Relaxed structures: Cd0.4375Mg0.5625S0.9375Se0.0625/Zn0.5Cd0.5Se on InP(110)

Each layer is strained to the substrate's lattice, and an alloy is one quasirandom cell.

A superlattice of the two layers (Cd30Mg18S30Se34Zn16), relaxed in r2SCAN:
128
Lattice="8.3226 0 0 0 11.77 0 0 0 32.5567" pbc="T T T"
S 2.124 4.369 0.932
Cd 0.046 0.011 1.087
Cd 4.104 0.018 1.084
Mg 4.154 5.757 1.119
Cd 8.305 5.772 1.053
Se 6.239 10.236 1.111
S 2.073 10.253 1.066
S 6.17 4.371 1.169
Cd 2.097 2.896 3.031
S 8.268 1.528 3.123
Mg 6.224 2.904 3.13
S 4.208 7.234 3.081
S 8.27 7.299 3.106
Cd 2.099 8.701 3.092
Mg 6.22 8.666 3.118
S 4.214 1.468 3.18
S 2.081 4.522 5.008
S 6.241 4.414 5.089
Mg 4.182 5.81 5.081
Mg 8.301 5.809 5.056
S 6.164 10.184 5.05
S 2.139 10.264 5.125
Cd 8.29 11.64 5.078
Mg 4.175 11.672 5.071
S 4.223 1.463 6.967
S 8.27 1.519 7.041
Cd 2.1 2.902 6.984
Mg 6.229 2.91 7.039
S 0.006 7.348 6.972
S 4.153 7.292 7.045
Mg 2.094 8.708 7.031
Mg 6.226 8.655 6.964
S 6.173 4.34 9.035
S 2.14 4.449 9.019
Mg 4.186 5.823 9.028
Cd 8.288 5.814 9.034
Se 6.251 10.137 9.034
S 2.085 10.195 8.987
Cd 4.136 11.725 9.02
Cd 0.04 11.726 9.051
Cd 2.105 2.901 11.049
Mg 6.23 2.904 11.035
S 4.226 7.226 11.046
S 4.22 1.447 11.084
S 8.276 1.507 11.073
S 8.276 7.294 11.127
Cd 2.111 8.693 11.051
Mg 6.23 8.658 11.103
S 6.256 4.401 12.999
S 2.087 4.524 13.021
Mg 4.197 5.799 13.045
S 6.172 10.181 13.013
Cd 8.297 11.632 13.044
Mg 4.183 11.67 12.998
Mg 8.306 5.8 13.069
S 2.147 10.253 13.081
S 4.232 1.505 14.849
S 8.278 1.472 15.039
Cd 2.088 2.889 14.984
Mg 6.255 2.906 14.951
S 0.002 7.312 15.028
S 4.17 7.329 14.992
Mg 2.075 8.695 14.988
Mg 6.256 8.7 14.972
Zn 0.021 0.101 16.935
Cd 4.143 0.057 16.949
Se 6.246 4.569 16.948
Zn 4.156 5.952 16.904
Se 6.368 10.398 16.892
Se 2.087 4.569 17.041
Zn 0.015 5.948 16.956
Se 1.959 10.319 17
Se 0.005 1.666 18.85
Se 4.16 1.79 18.946
Zn 6.278 3.088 18.911
Se 4.063 7.416 18.874
Zn 2.046 3.084 19
Se 0.119 7.28 19.038
Zn 2.045 8.823 18.956
Cd 6.299 8.824 19.002
Se 6.35 4.453 20.94
Cd 4.107 0.144 21.006
Cd 0.049 0.152 21.014
Zn 0.035 5.844 21.048
Cd 4.116 5.869 21.017
Se 2.078 10.232 20.955
Se 1.964 4.336 21.118
Se 6.24 10.386 21.101
Se 0.001 7.146 23.147
Se 4.051 1.66 23.158
Zn 2.05 3.048 23.228
Cd 6.289 3.06 23.192
Cd 2.035 8.828 23.191
Cd 6.291 8.821 23.211
Se 0.125 1.536 23.269
Se 4.162 7.276 23.254
Se 2.082 4.478 25.246
Zn 0.034 0.123 25.271
Cd 4.115 0.105 25.284
Se 6.238 4.597 25.347
Zn 0.035 5.873 25.257
Zn 4.123 5.891 25.26
Se 6.358 10.486 25.251
Se 1.953 10.352 25.356
Se 8.32 1.677 27.174
Se 4.054 7.412 27.181
Se 4.164 1.791 27.315
Zn 2.049 3.061 27.273
Zn 6.274 3.083 27.274
Se 0.121 7.271 27.292
Zn 2.043 8.809 27.273
Cd 6.296 8.815 27.293
Cd 0.044 0.144 29.325
Se 6.341 4.459 29.297
Zn 0.038 5.841 29.31
Cd 4.106 5.877 29.326
Se 2.072 10.225 29.274
Cd 4.099 0.135 29.363
Se 1.967 4.332 29.389
Se 6.235 10.376 29.409
Se 0.008 7.18 31.368
Se 0.112 1.59 31.534
Se 4.026 1.616 31.542
Zn 2.055 3.079 31.532
Cd 6.241 3.056 31.543
Cd 2.065 8.83 31.517
Cd 6.249 8.778 31.484
Se 4.145 7.222 31.588
